Relaxed surfaces of La2MgIrO6 (P21/c)

Miller indices refer to the conventional cell with roughly a = 5.6 Å, b = 5.7 Å, c = 9.7 Å, beta = 125.1°. A slab's termination, or an adsorbate's site, needn't be the most stable one. Unless it was free, the lattice is the bulk crystal's, which may come from another functional.

A (11-3) slab (8 Ir, 16 La, 8 Mg and 48 O atoms), relaxed in r2SCAN:
80
Lattice="7.874 0 0 -0.0246 11.2784 0 0 0 26.4914" pbc="T T F"
O 0.154 0.939 7.987
O 4.058 10.349 8.148
O 4.01 4.739 8.173
O 7.854 6.514 8.175
O 1.89 8.516 8.499
Ir 7.827 2.541 9.034
La 6.022 11.039 8.959
La 2.074 11.142 9.004
O 5.86 2.198 9.141
Mg 3.975 2.935 9.054
O 1.91 2.974 9.053
La 1.958 5.419 9.055
Ir 0.153 8.212 9.107
Mg 3.884 8.573 9.089
La 5.769 5.722 9.21
O 5.921 8.291 9.381
O 7.496 4.255 10.153
O 3.6 6.818 10.17
O 0.279 9.978 10.17
O 3.538 1.218 10.301
O 0.191 1.633 10.758
O 4.159 3.903 10.805
O 7.786 7.306 10.832
O 3.549 9.54 10.797
O 5.803 11.135 11.381
La 5.967 2.585 11.732
O 1.89 5.141 11.741
La 2.141 2.651 11.771
Mg 7.777 5.472 11.822
Ir 3.831 5.571 11.842
Mg 7.791 11.132 11.838
O 5.772 5.933 11.902
La 5.669 8.413 11.924
Ir 3.861 11.182 11.862
La 1.732 8.45 11.968
O 1.912 11.18 12.291
O 4.179 1.507 13.016
O 3.513 7.178 12.979
O 7.596 9.47 13.015
O 7.425 3.917 13.065
O 4.203 9.917 13.428
O 7.474 1.049 13.477
O 4.032 4.364 13.479
O 0.241 6.656 13.514
O 1.843 2.654 14.203
La 2.022 5.384 14.525
Ir 7.767 2.652 14.631
La 5.959 5.421 14.568
O 5.856 7.901 14.591
Mg 3.838 2.702 14.655
Ir 7.798 8.264 14.651
Mg 3.852 8.362 14.671
La 1.614 11.184 14.722
O 1.865 8.693 14.752
La 5.662 11.249 14.76
O 5.826 2.7 15.112
O 3.589 0.923 15.735
O 0.206 4.294 15.696
O 3.843 6.528 15.661
O 7.47 9.932 15.688
O 0.242 1.339 16.192
O 3.476 3.856 16.324
O 0.155 7.017 16.323
O 4.133 9.579 16.339
O 5.708 5.543 17.112
La 5.859 8.112 17.283
O 5.793 0.358 17.352
Mg 7.745 5.262 17.404
Ir 3.602 5.623 17.386
La 1.797 8.415 17.437
O 1.845 10.861 17.441
Mg 7.654 10.899 17.439
Ir 3.826 0.015 17.459
La 1.681 2.692 17.489
La 5.608 2.795 17.533
O 1.865 5.319 17.994
O 7.571 3.485 18.345
O 3.775 7.321 18.318
O 7.619 9.095 18.32
O 3.626 1.617 18.506

A (11-2) slab (12 Ir, 24 La, 12 Mg and 72 O atoms), relaxed in r2SCAN with the first 46 atoms held:
120
Lattice="7.874 0 0 0.0225 17.9209 0 0 0 26.7027" pbc="T T F"
O 1.902 2.203 11.307
O 7.52 5.939 11.346
O 5.85 11.164 11.307
O 3.594 14.899 11.346
O 7.458 8.81 11.831
O 3.532 17.77 11.831
La 1.733 4.487 12.184
La 5.717 4.525 12.218
La 5.681 13.448 12.184
La 1.792 13.485 12.218
O 0.19 0.115 12.395
O 4.139 9.075 12.395
O 1.89 7.278 12.482
O 5.838 16.239 12.482
O 7.493 2.93 12.745
O 3.567 11.891 12.745
Mg 3.889 7.109 12.932
Ir 7.826 7.109 12.932
Ir 3.9 16.07 12.932
Mg 7.837 16.07 12.932
O 4.211 2.328 13.119
O 0.285 11.288 13.119
O 5.887 6.94 13.382
O 1.962 15.901 13.382
O 3.639 5.143 13.469
O 7.587 14.104 13.469
La 5.986 0.733 13.646
La 2.06 9.694 13.646
La 2.097 0.771 13.68
La 6.045 9.731 13.68
O 0.32 5.409 14.033
O 4.268 14.369 14.033
O 0.258 8.28 14.518
O 4.206 17.24 14.518
O 1.927 3.055 14.557
O 5.876 12.015 14.557
Ir 3.865 3.505 14.695
Mg 7.802 3.505 14.695
Mg 3.876 12.466 14.695
Ir 7.813 12.466 14.695
O 5.803 3.956 14.833
O 1.877 12.916 14.833
O 3.547 7.691 14.871
O 7.495 16.652 14.871
O 7.41 1.602 15.357
O 3.485 10.562 15.357
O 3.966 3.795 7.978
O 0.041 12.755 7.978
La 5.602 2.385 8.828
O 5.866 5.76 8.793
La 1.677 11.346 8.828
O 1.94 14.72 8.793
La 1.956 2.737 8.949
La 5.904 11.698 8.949
O 0.399 7.337 9.053
O 4.347 16.298 9.053
O 3.564 1.195 9.237
O 7.512 10.156 9.237
O 0.227 0.58 9.334
O 4.175 9.54 9.334
Ir 4.201 5.198 9.367
Ir 0.275 14.158 9.367
Mg 0.034 5.457 9.464
Mg 3.982 14.418 9.464
O 7.527 3.442 9.727
O 3.601 12.402 9.727
O 2.099 5.035 9.762
O 6.047 13.995 9.762
La 6.235 8.082 9.952
La 2.309 17.043 9.952
La 2.268 7.879 10.162
La 6.217 16.84 10.162
O 4.115 3.665 10.608
O 0.189 12.626 10.608
O 5.811 1.252 10.917
O 4.292 6.549 10.883
O 1.885 10.212 10.917
O 0.367 15.509 10.883
Ir 7.798 1.737 11.077
Ir 3.872 10.697 11.077
Mg 3.866 1.698 11.239
Mg 7.814 10.658 11.239
La 5.574 6.331 15.717
La 1.834 6.433 15.746
La 1.648 15.291 15.717
La 5.782 15.394 15.746
O 4.028 1.813 15.862
O 0.103 10.773 15.862
O 1.85 0.063 16.082
O 3.525 4.78 16.143
O 5.798 9.024 16.082
O 7.473 13.74 16.143
Mg 7.8 8.844 16.373
Mg 3.874 17.805 16.373
Ir 3.809 8.906 16.524
Ir 7.758 17.867 16.524
O 1.86 8.836 16.763
O 5.808 17.796 16.763
O 0.046 3.659 16.9
O 3.994 12.62 16.9
La 2.063 2.491 17.21
La 6.012 11.452 17.21
La 5.812 2.484 17.299
O 3.978 7.13 17.346
O 7.513 7.147 17.341
La 1.887 11.444 17.299
O 0.052 16.09 17.346
O 3.587 16.107 17.341
O 5.854 5.003 17.835
Ir 7.736 5.327 17.84
O 1.928 13.964 17.836
Ir 3.81 14.288 17.84
O 0.076 1.102 17.954
O 4.024 10.062 17.954
Mg 3.794 5.133 18.107
O 1.725 5.357 18.069
Mg 7.742 14.094 18.107
O 5.674 14.317 18.069
O 3.829 3.126 18.412
O 7.777 12.087 18.412

A (11-3) slab (8 Ir, 16 La, 8 Mg and 48 O atoms), relaxed in r2SCAN:
80
Lattice="7.874 0 0 -0.0246 11.2784 0 0 0 27.1977" pbc="T T F"
O 3.758 1.205 8.059
O 4.255 4.035 8.239
O 3.853 9.507 8.444
O 0.192 1.885 8.48
La 5.978 2.495 9.146
O 5.935 11.23 9.114
La 2.147 2.668 9.248
Ir 4.01 5.514 9.335
O 5.967 6.092 9.281
O 1.991 5.131 9.402
Ir 3.991 11.246 9.387
Mg 0.029 0.138 9.498
Mg 0.024 5.529 9.539
La 5.712 8.525 9.603
La 2.055 8.686 9.733
O 2.001 11.216 9.843
O 7.734 9.529 10.228
O 3.694 7.201 10.539
O 4.278 1.579 10.637
O 7.341 3.994 10.57
O 0.396 6.88 10.864
O 4.256 10.047 10.988
O 4.125 4.625 11.117
O 7.612 1.125 11.212
O 1.933 2.864 11.714
La 2.081 5.58 12.073
La 6.084 5.59 12.101
O 5.907 7.99 12.084
Ir 0.021 8.494 12.07
Mg 3.922 2.824 12.219
Ir 7.863 2.827 12.197
O 2.017 8.965 12.153
Mg 3.972 8.46 12.254
La 1.812 0.105 12.357
La 5.726 0.142 12.416
O 5.929 2.805 12.693
O 0.265 4.496 13.292
O 7.521 10.108 13.33
O 3.689 1.163 13.433
O 3.526 6.877 13.403
O 0.422 1.634 13.795
O 0.259 7.349 13.765
O 3.683 4.015 13.906
O 4.276 9.681 13.868
O 5.893 5.706 14.505
La 2.136 8.406 14.84
La 6.096 8.368 14.781
Mg 7.85 0.051 14.944
Mg 0.026 5.687 14.979
Ir 3.959 5.684 15
O 1.906 10.825 15.045
Ir 3.927 0.017 15.128
O 5.915 0.521 15.114
La 1.867 2.931 15.124
La 5.737 2.922 15.096
O 2.015 5.648 15.485
O 4.21 7.386 15.986
O 7.696 3.886 16.081
O 7.541 9.743 16.211
O 3.552 1.631 16.334
O 4.481 4.517 16.628
O 7.544 6.932 16.561
O 0.254 1.31 16.659
O 4.062 10.261 16.971
O 1.922 8.574 17.355
La 1.868 11.104 17.465
La 6.084 11.265 17.595
Mg 3.923 2.983 17.659
Mg 3.919 8.373 17.7
O 1.956 3.38 17.796
Ir 7.806 8.544 17.811
O 5.854 2.419 17.918
Ir 7.812 2.997 17.864
La 1.801 5.843 17.949
La 5.843 6.016 18.051
O 5.862 8.56 18.085
O 3.756 6.626 18.719
O 0.07 10.283 18.754
O 7.566 4.476 18.959
O 0.19 7.307 19.139

A (11-2) slab (12 Ir, 24 La, 12 Mg and 72 O atoms), relaxed in r2SCAN with the first 48 atoms held:
120
Lattice="7.874 0 0 0.0225 17.9209 0 0 0 26.1787" pbc="T T F"
O 4.303 3.022 11.307
O 2.046 6.757 11.346
O 0.377 11.982 11.307
O 5.995 15.718 11.346
Mg 0.047 7.208 11.484
Ir 3.984 7.208 11.484
Ir 0.058 16.168 11.484
Mg 3.995 16.168 11.484
O 5.922 7.658 11.622
O 1.996 16.619 11.622
O 7.591 2.433 11.661
O 3.666 11.394 11.661
O 7.53 5.305 12.146
O 3.604 14.265 12.146
La 1.804 0.982 12.499
La 5.789 1.019 12.533
La 5.753 9.942 12.499
La 1.863 9.98 12.533
O 4.21 5.57 12.709
O 0.285 14.53 12.709
O 1.962 3.773 12.797
O 5.91 12.733 12.797
O 3.639 8.385 13.06
O 7.587 17.346 13.06
Ir 0.024 3.604 13.247
Mg 3.961 3.604 13.247
Mg 0.035 12.564 13.247
Ir 3.972 12.564 13.247
O 0.357 7.783 13.434
O 4.305 16.743 13.434
O 5.959 3.435 13.697
O 2.033 12.395 13.697
O 3.711 1.638 13.784
O 7.659 10.598 13.784
La 2.132 6.188 13.96
La 6.117 6.226 13.995
La 6.08 15.149 13.96
La 2.191 15.187 13.995
O 0.392 1.903 14.347
O 4.34 10.864 14.347
O 0.33 4.774 14.833
O 4.278 13.735 14.833
O 5.948 8.51 14.871
O 2.022 17.471 14.871
Mg 0 0 15.01
Ir 3.937 0 15.01
Ir 0.011 8.96 15.01
Mg 3.948 8.96 15.01
O 5.908 5.916 7.598
O 1.983 14.876 7.598
Mg 4.004 5.285 8.045
Mg 0.078 14.246 8.045
Ir 7.713 5.421 8.066
Ir 3.787 14.381 8.066
O 3.851 0.34 8.203
O 2.036 5.785 8.236
O 7.799 9.301 8.203
O 5.984 14.745 8.236
O 3.882 3.517 8.767
O 7.83 12.477 8.767
La 1.768 8.094 9.009
La 5.716 17.055 9.009
O 0.294 3.815 9.141
La 5.99 8.209 9.085
O 4.243 12.775 9.141
La 2.064 17.17 9.085
O 5.976 1.814 9.454
O 2.05 10.774 9.454
O 7.654 6.643 9.573
O 3.728 15.604 9.573
Ir 4.043 1.783 9.689
Ir 0.117 10.744 9.689
Mg 0.031 1.871 9.795
Mg 3.979 10.832 9.795
O 4.351 6.069 9.896
O 0.426 15.03 9.896
O 2.03 1.651 10.066
O 3.817 8.803 10.103
O 5.979 10.611 10.066
O 7.765 17.763 10.103
La 2.244 4.412 10.407
La 6.192 13.372 10.407
La 6.054 4.331 10.475
La 2.128 13.292 10.475
O 4.265 0.115 10.826
O 0.339 9.075 10.826
O 5.876 0.415 15.193
O 3.588 4.23 15.199
O 1.95 9.376 15.193
O 7.536 13.191 15.199
O 3.648 7.017 15.635
O 7.596 15.977 15.635
La 5.785 2.805 16.085
La 1.859 11.765 16.085
La 1.768 2.792 16.166
La 5.716 11.753 16.166
O 0.231 7.343 16.328
O 4.179 16.303 16.328
O 5.897 5.615 16.387
O 1.971 14.575 16.387
O 3.553 1.083 16.639
O 7.501 10.043 16.639
Mg 0.027 5.316 16.689
Mg 3.975 14.277 16.689
Ir 3.919 5.381 16.848
Ir 7.868 14.342 16.848
O 0.219 0.443 16.98
O 4.167 9.404 16.98
O 7.661 3.406 17.131
O 1.972 5.461 17.141
O 3.736 12.366 17.131
O 5.921 14.421 17.141
La 5.881 8.008 17.289
La 1.956 16.969 17.289
La 2.274 7.972 17.398
La 6.223 16.932 17.398
O 4.218 3.836 17.762
O 0.292 12.796 17.762
O 4.103 6.779 18.264
O 0.178 15.739 18.264

A (11-2) slab (12 Ir, 24 La, 12 Mg and 72 O atoms), relaxed in r2SCAN:
120
Lattice="7.874 0 0 0.0225 17.9209 0 0 0 26.2172" pbc="T T F"
O 1.254 3.034 6.963
O 7.376 12.462 7.6
Ir 0.478 1.783 7.991
Mg 7.775 10.686 8.041
O 7.48 5.862 8.053
O 3.694 14.686 8.117
O 7.605 8.89 8.671
O 3.75 17.638 8.667
La 1.606 4.752 8.76
La 5.665 13.41 8.804
O 0.097 0.135 8.946
La 1.829 13.362 8.939
La 5.826 4.589 9.06
O 1.922 7.157 9.223
O 7.39 2.798 9.303
O 5.878 15.992 9.292
O 4.096 9.036 9.37
O 3.559 12.046 9.358
Ir 3.907 16.003 9.525
Ir 7.796 7.114 9.561
O 4.261 2.387 9.689
Mg 7.818 16.094 9.659
O 3.658 5.111 9.823
Mg 3.833 7.139 9.763
O 0.491 11.224 9.836
O 1.918 15.901 9.899
O 5.806 6.843 10.061
La 5.88 0.646 10.155
O 7.643 14.118 10.17
La 2.247 0.732 10.296
La 2.125 9.563 10.357
La 5.931 9.571 10.429
O 0.189 5.376 10.617
O 4.114 14.454 10.789
O 1.905 3.097 11.021
O 5.911 12.001 11.079
Ir 3.842 3.532 11.218
O 4.198 17.216 11.184
Mg 7.82 3.448 11.321
O 0.257 8.09 11.295
Mg 3.885 12.427 11.32
Ir 7.839 12.439 11.352
O 5.804 3.971 11.45
O 7.535 16.675 11.516
O 1.89 12.895 11.589
O 3.56 7.473 11.714
O 7.328 1.586 11.874
O 3.505 10.521 12.072
La 1.778 15.196 12.316
La 5.729 15.233 12.34
O 4.034 1.906 12.436
La 1.642 6.221 12.456
La 5.684 6.234 12.473
O 1.85 0.124 12.615
O 0.152 10.801 12.576
O 5.8 8.925 12.735
O 3.48 4.65 12.911
O 7.431 13.62 12.912
Ir 7.801 17.883 13.033
Mg 7.804 8.858 13.146
Mg 3.857 17.839 13.081
O 0.254 4.093 13.24
Ir 3.86 8.798 13.186
O 4.284 13.058 13.293
O 5.86 17.763 13.479
O 1.915 8.641 13.63
O 3.705 15.881 13.633
La 2.033 2.542 13.748
La 5.977 2.553 13.745
O 7.58 6.871 13.852
La 5.982 11.442 13.852
La 2.065 11.489 13.89
O 0.291 16.153 14.12
O 4.318 7.17 14.332
O 0.166 1.262 14.537
O 1.959 13.814 14.586
O 4.153 10.036 14.678
O 5.747 4.764 14.778
Mg 3.787 5.308 14.847
Ir 3.88 14.248 14.849
Mg 7.829 14.242 14.876
O 3.514 0.64 14.995
Ir 7.757 5.195 15.014
O 7.458 9.484 15.049
O 5.816 14.663 15.154
O 1.868 5.68 15.251
O 7.575 12.26 15.435
O 3.458 3.365 15.586
La 5.649 17.075 15.759
La 1.509 8.007 15.925
La 1.557 16.996 15.935
La 5.802 8.043 16.043
O 4.047 12.571 16.035
O 5.732 1.91 16.187
O 1.899 10.802 16.315
O 0.028 3.584 16.412
O 3.422 15.508 16.353
Mg 7.74 1.584 16.482
Mg 3.882 10.573 16.541
O 7.373 6.338 16.646
Ir 3.76 1.646 16.67
Ir 7.779 10.705 16.7
O 0.426 14.76 16.791
O 4.202 5.964 16.901
O 7.471 17.623 16.879
O 1.823 1.561 16.972
O 5.811 10.763 16.955
La 5.784 4.224 17.132
La 2.042 4.201 17.338
O 3.721 8.641 17.264
La 2.031 13.312 17.281
La 5.997 13.26 17.386
O 0.06 9.082 17.567
O 4.037 17.817 17.597
O 4.016 2.87 18.105
O 0.122 12.053 18.089
Ir 3.312 7.018 18.234
Mg 3.905 15.997 18.192
O 4.244 14.191 18.599
O 2.542 5.733 19.237

A (001) slab (8 Ir, 16 La, 8 Mg and 48 O atoms), relaxed in r2SCAN:
80
Lattice="7.875 0 0 -0.0718 7.8737 0 0 0 31.6876" pbc="T T F"
O 1.975 4.215 7.784
Mg 7.768 4.012 7.937
Ir 3.836 4.24 8.031
O 5.719 4.509 7.993
O 7.577 2.171 8.231
O 2.132 7.711 8.37
La 1.691 1.68 9.285
O 3.784 3.342 9.717
La 5.989 2.045 9.792
O 0.06 4.559 9.817
La 1.872 6.139 9.8
O 7.585 7.624 9.943
O 4.535 0.183 9.961
La 5.944 6.106 9.997
O 2.141 0.321 11.491
O 7.684 2.081 11.485
O 3.715 5.957 11.488
O 5.937 4.246 11.587
Ir 4.015 0.039 11.845
Mg 3.946 3.935 11.773
Ir 0.017 4.028 11.832
Mg 0.101 0.082 11.872
O 4.264 1.977 12.231
O 1.966 3.809 12.187
O 0.222 5.957 12.27
O 5.832 7.644 12.288
O 0.319 0.487 13.836
La 6.101 1.882 13.834
La 2.177 1.977 13.8
O 7.647 3.701 13.845
O 4.203 4.351 13.849
La 2.113 5.756 13.83
O 3.51 7.71 13.815
La 6.111 5.782 13.892
O 4.323 2.076 15.496
O 2.056 3.695 15.529
O 0.334 6.005 15.508
O 5.922 7.63 15.524
Ir 0.074 0.08 15.837
Mg 3.985 0.086 15.815
Mg 0.073 3.993 15.878
Ir 3.985 3.999 15.856
O 2.002 0.384 16.164
O 7.611 2.004 16.197
O 5.939 4.323 16.169
O 3.653 5.948 16.185
O 4.285 0.378 17.848
La 5.75 6.17 17.802
O 7.659 7.602 17.844
La 1.882 2.102 17.893
La 5.832 2.197 17.86
O 3.74 3.593 17.858
O 0.477 4.243 17.879
La 1.873 6.196 17.863
O 6.029 4.309 19.405
O 3.763 5.996 19.424
O 2.092 0.269 19.506
O 7.67 2.102 19.462
Ir 0.043 4.04 19.848
Mg 3.958 3.998 19.822
Mg 0.112 0.145 19.92
Ir 4.042 0.052 19.861
O 5.924 7.707 20.105
O 4.251 1.998 20.206
O 1.917 3.759 20.203
O 0.271 5.996 20.206
O 7.398 3.894 21.732
La 5.918 5.847 21.697
O 4.277 4.33 21.751
La 5.942 2.034 21.903
La 2.115 5.818 21.891
O 3.929 7.395 21.876
O 0.274 0.738 21.976
La 2.364 2.404 22.413
O 1.852 4.249 23.323
O 4.354 1.91 23.464
O 6.141 7.446 23.701
Ir 0.15 7.712 23.661
Mg 4.164 0.069 23.756
O 2.011 7.737 23.907

A (111) slab (12 Ir, 24 La, 12 Mg and 72 O atoms), relaxed in r2SCAN with the first 50 atoms held:
120
Lattice="7.874 0 0 0.119 11.2065 0 0 0 32.2184" pbc="T T F"
O 1.949 2.979 12.351
O 7.659 4.658 13.022
O 4.258 1.31 13.068
O 3.666 6.925 13.071
O 7.577 10.164 13.122
O 7.54 1.862 13.513
O 4.34 4.214 13.458
O 0.377 7.453 13.509
O 4.258 9.72 13.559
O 1.975 0.193 14.229
La 2.179 8.744 14.556
La 6.164 8.724 14.603
Ir 3.912 0.212 14.7
Mg 7.849 0.212 14.7
O 2.033 5.334 14.689
Ir 3.972 5.815 14.7
Mg 7.909 5.815 14.7
O 5.91 6.296 14.711
La 1.78 2.906 14.797
La 5.764 2.886 14.844
O 5.85 0.23 15.17
O 3.686 1.91 15.841
O 7.567 4.177 15.89
O 3.604 7.416 15.941
O 0.404 9.768 15.887
O 0.367 1.466 16.277
O 4.278 4.705 16.329
O 3.686 10.32 16.332
O 0.285 6.972 16.378
O 5.995 8.651 17.048
La 2.191 5.975 17.422
La 6.08 5.995 17.375
O 5.935 2.586 17.508
Mg 3.936 3.066 17.519
Ir 7.873 3.066 17.519
O 1.937 3.547 17.53
Mg 3.995 8.67 17.519
Ir 7.932 8.67 17.519
La 5.681 0.158 17.616
La 1.792 0.137 17.663
O 1.996 8.688 17.99
O 3.594 1.428 18.709
O 4.305 7.02 18.706
O 7.706 10.368 18.66
O 7.505 4.667 18.76
O 0.305 1.956 19.148
O 4.387 9.924 19.096
O 4.186 4.223 19.197
O 7.587 7.571 19.151
O 2.022 5.903 19.867
O 4.051 3.889 8.035
O 4.11 9.545 8.019
O 0.061 2.067 8.093
O 7.769 7.63 8.183
O 1.991 5.603 8.64
La 1.956 2.935 8.951
La 5.986 2.879 9.015
Ir 3.871 5.535 9.048
Ir 3.975 11.12 9.045
Mg 7.848 0.293 9.069
O 5.81 0.369 9.12
Mg 7.907 5.857 9.146
La 1.817 8.438 9.137
O 1.996 10.866 9.122
La 5.893 8.351 9.174
O 5.904 5.563 9.409
O 3.751 7.294 10.141
O 3.561 1.651 10.226
O 0.296 4.093 10.243
O 7.639 9.702 10.241
O 0.213 1.252 10.8
O 3.767 4.662 10.799
O 0.4 6.9 10.78
O 4.24 10.276 10.798
O 5.936 2.876 11.417
La 2.108 0.237 11.799
La 6.019 0.241 11.751
O 5.98 8.095 11.819
Mg 3.948 2.92 11.884
Ir 7.872 2.96 11.884
La 5.793 5.642 11.932
Mg 3.98 8.511 11.853
Ir 7.93 8.558 11.881
O 1.997 8.997 11.879
La 1.886 5.62 12.053
La 2.085 3.261 20.165
Ir 3.915 0.324 20.338
La 6.052 3.24 20.286
Ir 3.972 5.921 20.334
Mg 7.897 5.962 20.334
O 2.093 11.09 20.339
Mg 7.865 0.37 20.366
O 5.865 0.787 20.4
La 1.863 8.644 20.419
La 5.826 8.641 20.467
O 5.908 6.006 20.802
O 3.57 1.981 21.438
O 0.203 4.22 21.42
O 3.757 7.63 21.418
O 7.724 9.812 21.421
O 3.673 4.787 21.976
O 0.41 7.231 21.992
O 4.325 10.386 21.978
O 0.221 1.587 22.077
O 5.941 3.319 22.809
La 5.952 0.53 23.044
La 2.154 0.443 23.081
Mg 3.938 3.025 23.072
O 6.035 8.513 23.098
Mg 3.998 8.588 23.15
O 2.094 9.222 23.097
Ir 0.101 3.346 23.17
La 5.86 6.002 23.203
Ir 0.115 8.968 23.173
La 2.015 5.947 23.268
O 1.98 3.276 23.582
O 4.077 1.251 24.035
O 3.911 6.814 24.125
O 7.795 4.994 24.182
O 7.854 10.543 24.199

A (11-3) slab (12 Ir, 24 La, 12 Mg and 72 O atoms), relaxed in r2SCAN with the first 50 atoms held:
120
Lattice="7.874 0 0 -0.0246 11.2784 0 0 0 32.0937" pbc="T T F"
O 1.914 11.153 12.326
O 4.184 1.503 12.986
O 3.52 7.145 12.974
O 7.54 9.474 12.97
O 7.41 3.933 13.069
O 4.221 9.902 13.422
O 7.472 1.054 13.506
O 4.091 4.361 13.521
O 0.238 6.69 13.517
O 1.843 2.682 14.166
La 2.013 5.34 14.516
La 5.998 5.386 14.537
Mg 3.842 2.662 14.646
Ir 7.779 2.662 14.646
Mg 3.829 8.301 14.646
Ir 7.766 8.301 14.646
O 1.83 8.772 14.637
O 5.829 7.83 14.656
La 1.661 11.215 14.755
La 5.645 11.262 14.776
O 5.84 2.642 15.127
O 3.592 0.962 15.771
O 0.211 4.27 15.787
O 7.421 9.912 15.775
O 3.438 6.7 15.87
O 0.273 1.39 16.223
O 3.5 3.821 16.307
O 0.118 7.128 16.322
O 4.139 9.457 16.318
O 5.744 5.449 16.967
La 5.914 8.107 17.317
La 2.025 8.153 17.338
O 5.756 0.261 17.438
Ir 3.806 5.429 17.447
Mg 7.743 5.429 17.447
Ir 3.793 11.068 17.447
Mg 7.73 11.068 17.447
O 1.856 10.597 17.457
La 5.586 2.704 17.556
La 1.697 2.751 17.577
O 1.867 5.409 17.928
O 3.472 1.401 18.576
O 7.493 3.729 18.572
O 4.112 7.036 18.588
O 7.339 9.467 18.671
O 4.174 4.157 19.025
O 0.191 0.945 19.12
O 7.401 6.588 19.108
O 4.02 9.895 19.124
O 1.771 8.216 19.768
O 0.159 0.932 7.972
O 4.064 10.32 8.136
O 4.013 4.724 8.169
O 7.857 6.499 8.171
O 1.897 8.493 8.494
La 6.025 11.025 8.948
Ir 7.835 2.525 9.028
Mg 3.981 2.919 9.045
O 1.918 2.96 9.045
La 2.078 11.115 8.978
O 5.866 2.188 9.131
La 1.962 5.407 9.052
Ir 0.155 8.2 9.098
Mg 3.885 8.548 9.09
La 5.776 5.703 9.204
O 5.923 8.273 9.381
O 7.511 4.239 10.152
O 3.603 6.785 10.17
O 0.285 9.974 10.155
O 3.537 1.186 10.281
O 0.199 1.619 10.756
O 4.165 3.878 10.804
O 7.807 7.298 10.827
O 3.551 9.524 10.791
O 5.802 11.154 11.354
La 2.151 2.626 11.748
La 5.976 2.571 11.723
O 1.899 5.111 11.764
Ir 3.843 5.545 11.847
Mg 7.791 5.473 11.81
Mg 7.788 11.13 11.844
O 5.783 5.922 11.874
La 5.668 8.398 11.912
Ir 3.863 11.165 11.853
La 1.724 8.466 11.988
La 1.961 10.903 20.106
O 5.802 2.168 20.22
Ir 7.741 2.545 20.247
Mg 3.772 8.239 20.25
Ir 7.696 8.203 20.24
La 5.892 10.971 20.182
Mg 3.793 2.617 20.284
O 1.811 2.98 20.33
La 1.559 5.464 20.345
La 5.608 5.519 20.371
O 5.758 8.215 20.74
O 3.778 0.793 21.267
O 7.419 4.213 21.289
O 3.512 6.472 21.338
O 0.134 9.845 21.302
O 0.174 6.904 21.812
O 0.107 1.305 21.923
O 4.073 3.851 21.942
O 3.401 9.395 21.939
O 5.636 11.096 22.712
La 5.808 2.387 22.89
La 1.748 2.683 23.042
O 1.792 5.131 23.049
Mg 7.603 5.171 23.049
O 5.718 5.902 22.962
Mg 7.674 10.821 23.004
Ir 3.53 11.168 22.995
Ir 3.749 5.565 23.066
La 1.607 8.253 23.116
La 5.535 8.344 23.145
O 1.789 10.876 23.6
O 3.727 1.591 23.923
O 7.571 3.366 23.925
O 7.495 9.049 23.958
O 3.551 7.158 24.122

A (11-3) slab (12 Ir, 24 La, 12 Mg and 72 O atoms), relaxed in r2SCAN with the first 50 atoms held:
120
Lattice="7.874 0 0 -0.0246 11.2784 0 0 0 32.7999" pbc="T T F"
O 5.959 2.852 12.679
O 3.711 1.173 13.323
O 0.33 4.48 13.339
O 7.54 10.123 13.327
O 3.557 6.911 13.422
O 0.392 1.601 13.775
O 3.619 4.031 13.859
O 0.237 7.339 13.874
O 4.258 9.667 13.87
O 5.863 5.659 14.519
La 6.033 8.317 14.869
La 2.144 8.364 14.89
Mg 0 0 14.999
Ir 3.937 0 14.999
O 5.875 0.471 14.99
Mg -0.012 5.639 14.999
Ir 3.925 5.639 14.999
O 1.975 10.807 15.009
La 5.705 2.915 15.108
La 1.816 2.961 15.129
O 1.986 5.619 15.48
O 3.591 1.611 16.128
O 7.612 3.94 16.124
O 4.231 7.247 16.14
O 7.458 9.677 16.223
O 4.293 4.368 16.577
O 0.31 1.156 16.672
O 7.52 6.798 16.66
O 4.139 10.106 16.676
O 1.89 8.426 17.32
La 2.06 11.084 17.671
La 6.045 11.131 17.692
O 5.9 2.296 17.81
Mg 3.901 2.767 17.801
Ir 7.838 2.767 17.801
O 1.902 3.238 17.791
Mg 3.889 8.406 17.801
Ir 7.826 8.406 17.801
La 1.733 5.682 17.909
La 5.717 5.728 17.931
O 5.887 8.386 18.281
O 7.493 4.378 18.93
O 3.639 6.707 18.926
O 0.258 10.014 18.941
O 3.509 1.166 19.025
O 0.32 7.135 19.378
O 0.19 1.594 19.477
O 4.211 3.923 19.473
O 3.547 9.565 19.461
O 5.791 11.193 20.121
O 3.793 1.193 8.029
O 4.286 4.054 8.237
O 0.231 1.885 8.45
O 3.867 9.496 8.455
La 6.022 2.506 9.121
O 5.968 11.209 9.103
La 2.184 2.679 9.221
Ir 4.041 5.533 9.336
O 6.002 6.113 9.292
O 2.025 5.155 9.402
Ir 4.019 11.248 9.369
Mg 0.059 0.143 9.482
Mg 0.061 5.549 9.551
La 5.736 8.538 9.626
La 2.072 8.688 9.758
O 2.026 11.216 9.822
O 7.755 9.551 10.319
O 3.726 7.219 10.548
O 4.322 1.61 10.583
O 7.378 4.008 10.56
O 0.411 6.87 10.916
O 4.274 10.059 10.987
O 4.162 4.65 11.116
O 7.616 1.173 11.162
O 1.951 2.864 11.674
La 2.12 5.57 12.095
La 6.129 5.591 12.11
O 5.926 7.999 12.128
Ir 0.037 8.482 12.136
Ir 0.013 2.843 12.19
Mg 3.943 2.834 12.181
O 2.032 8.964 12.169
La 1.8 0.113 12.346
Mg 3.988 8.468 12.256
La 5.787 0.165 12.374
La 5.988 2.602 20.427
La 2.1 2.655 20.454
Mg 7.762 5.578 20.544
O 1.845 5.082 20.631
Ir 3.863 11.203 20.61
Mg 7.807 11.212 20.619
Ir 3.839 5.563 20.663
O 5.824 6.047 20.672
La 1.756 8.476 20.705
La 5.621 8.454 20.691
O 1.926 11.181 21.126
O 4.159 1.594 21.637
O 7.588 9.395 21.684
O 7.477 3.986 21.812
O 3.465 7.176 21.883
O 7.453 1.157 22.216
O 4.373 10.038 22.24
O 0.151 6.827 22.251
O 3.996 4.494 22.48
O 1.851 2.83 22.978
La 1.804 5.357 23.042
La 6.014 5.507 23.174
Mg 3.815 8.496 23.248
Mg 3.842 2.623 23.318
Ir 7.732 2.797 23.431
O 1.852 8.89 23.398
O 5.748 7.932 23.508
Ir 7.709 8.512 23.463
La 1.717 0.088 23.58
La 5.753 0.261 23.679
O 5.782 2.836 23.696
O 0.009 4.549 24.345
O 3.67 0.882 24.35
O 7.464 9.99 24.564
O 0.108 1.574 24.771
